Relaxed point defects in LaGaO3 (R-3c)

Each is one defect in a periodic cell, named by the atoms that it adds and removes. Nearby atoms may have rearranged, and its site needn't be the most stable one. Unless it was free, the lattice is the bulk crystal's, which may come from another functional.

One interstitial La atom (Ga12La13O36, charge +2, atomic moments summing to 0.8 μB), relaxed in r2SCAN:
61
Lattice="-2.7655 1.5966 -8.9002 -5.5309 -6.3865 -4.4501 -8.2964 4.7899 0" pbc="T T T"
Ga -16.522 0.029 -13.281
O -12.708 -0.622 -12.423
O -8.163 -3.469 -11.884
Ga -13.747 -1.588 -11.162
Ga -8.354 -1.71 -11.12
O -8.482 0.075 -10.285
O -12.149 -2.071 -10.098
La -11.045 0.024 -10.063
O -14.031 0.081 -10.098
O -9.541 2.699 -10.071
O -6.706 -2.053 -9.972
La -8.248 -4.792 -9.938
O -9.447 -2.534 -9.773
O -12.254 2.331 -9.81
La -5.283 -0.162 -9.527
Ga -8.215 1.551 -9.042
Ga -11.024 -3.181 -8.934
Ga -13.816 1.579 -8.878
O -9.775 0.818 -8.06
La -10.912 3.109 -7.883
O -7.041 -3.604 -7.78
La -13.684 -1.607 -7.816
La -8.332 -1.602 -7.787
O -7.029 0.441 -7.78
O -12.549 0.49 -7.812
O -4.236 0.896 -7.755
O -8.022 3.059 -7.795
La -5.467 3.147 -7.806
O -9.803 5.214 -7.778
O -10.954 -1.807 -7.599
O -5.144 -1.664 -7.617
Ga -11.013 -0.082 -6.716
Ga -8.16 -4.688 -6.615
Ga -5.421 -0.067 -6.538
La -8.244 1.518 -5.902
O -11.028 1.633 -5.885
La -5.447 -3.207 -5.673
O -9.412 -0.57 -5.731
O -5.747 1.653 -5.675
O -8.625 -3.156 -5.647
La -11.085 -3.149 -5.498
O -3.785 -0.623 -5.52
O -9.211 3.739 -5.479
O -6.675 -5.214 -5.428
O -6.734 -0.987 -5.429
O -12.207 -0.844 -5.341
Ga -10.708 3.019 -4.771
Ga -8.373 -1.665 -4.487
O -4.394 -2.86 -3.683
O -7.304 2.507 -3.603
La -6.317 0.451 -3.485
O -2.133 0.289 -3.394
O -7.202 -2.675 -3.265
La -11.14 0.012 -3.253
O -4.372 1.957 -3.315
O -8.52 -0.002 -3.236
O -10.139 2.331 -3.101
La -4.015 -0.779 -2.992
Ga -8.513 1.735 -2.219
O -8.401 3.346 -1.205
O -3.728 0.491 -0.949

O in place of one La atom (Ga12La11O37, charge -4, atomic moments summing to 0.9 μB), loosely relaxed in r2SCAN:
60
Lattice="-2.7655 1.5966 -8.9002 -5.5309 -6.3865 -4.4501 -8.2964 4.7899 0" pbc="T T T"
Ga -16.554 -0.002 -13.281
O -7.841 -3.108 -12.434
O -12.408 -0.628 -12.09
Ga -8.212 -1.715 -11.095
O -10.409 -2.367 -10.394
O -6.411 -2.053 -10.138
O -13.983 0.023 -10.052
La -11.135 -0.135 -9.983
O -8.666 -0.095 -9.97
La -5.471 0.044 -10.02
O -12.173 2.075 -10.045
O -9.518 2.64 -9.924
O -8.532 -2.976 -9.719
Ga -8.286 1.549 -8.902
Ga -13.816 1.557 -8.922
O -9.658 5.276 -7.983
O -12.498 0.501 -7.852
O -7.001 0.5 -7.868
La -5.509 3.172 -7.94
O -10.664 -1.612 -7.824
La -8.237 -1.627 -7.787
O -5.136 -1.621 -7.807
O -4.315 1.015 -7.849
La -11.054 3.208 -7.8
O -7.907 3.156 -7.778
La -13.819 -1.585 -7.736
O -9.762 1.069 -7.659
O -6.899 -3.687 -7.613
Ga -8.281 -4.796 -6.809
Ga -5.482 0.018 -6.658
Ga -11.051 -0.039 -6.646
Ga -8.386 4.782 -6.621
O -9.744 3.607 -5.792
O -12.358 -1.163 -5.721
O -6.881 -1.103 -5.734
O -8.654 -3.244 -5.561
La -5.501 -3.17 -5.567
La -8.338 1.609 -5.568
O -6.803 -5.334 -5.511
O -11.411 1.5 -5.491
O -5.982 1.5 -5.495
O -4.222 -0.743 -5.443
O -9.606 -0.589 -5.435
O -7.231 4.078 -5.248
Ga -8.252 -1.634 -4.452
Ga -2.785 -1.579 -4.469
Ga -5.564 3.099 -4.457
O -6.835 -2.657 -3.545
La -5.467 -0.056 -3.37
O -7.875 -0.023 -3.371
O -9.72 2.084 -3.441
O -2.366 -0.1 -3.251
O -4.386 2.105 -3.252
O -4.195 -2.099 -3.197
La -11.021 -0.047 -3.246
O -6.978 2.669 -3.161
Ga -8.241 1.553 -2.22
O -4.036 0.475 -1.2
La -5.537 3.145 -1.147
O -8.616 3.163 -1.097
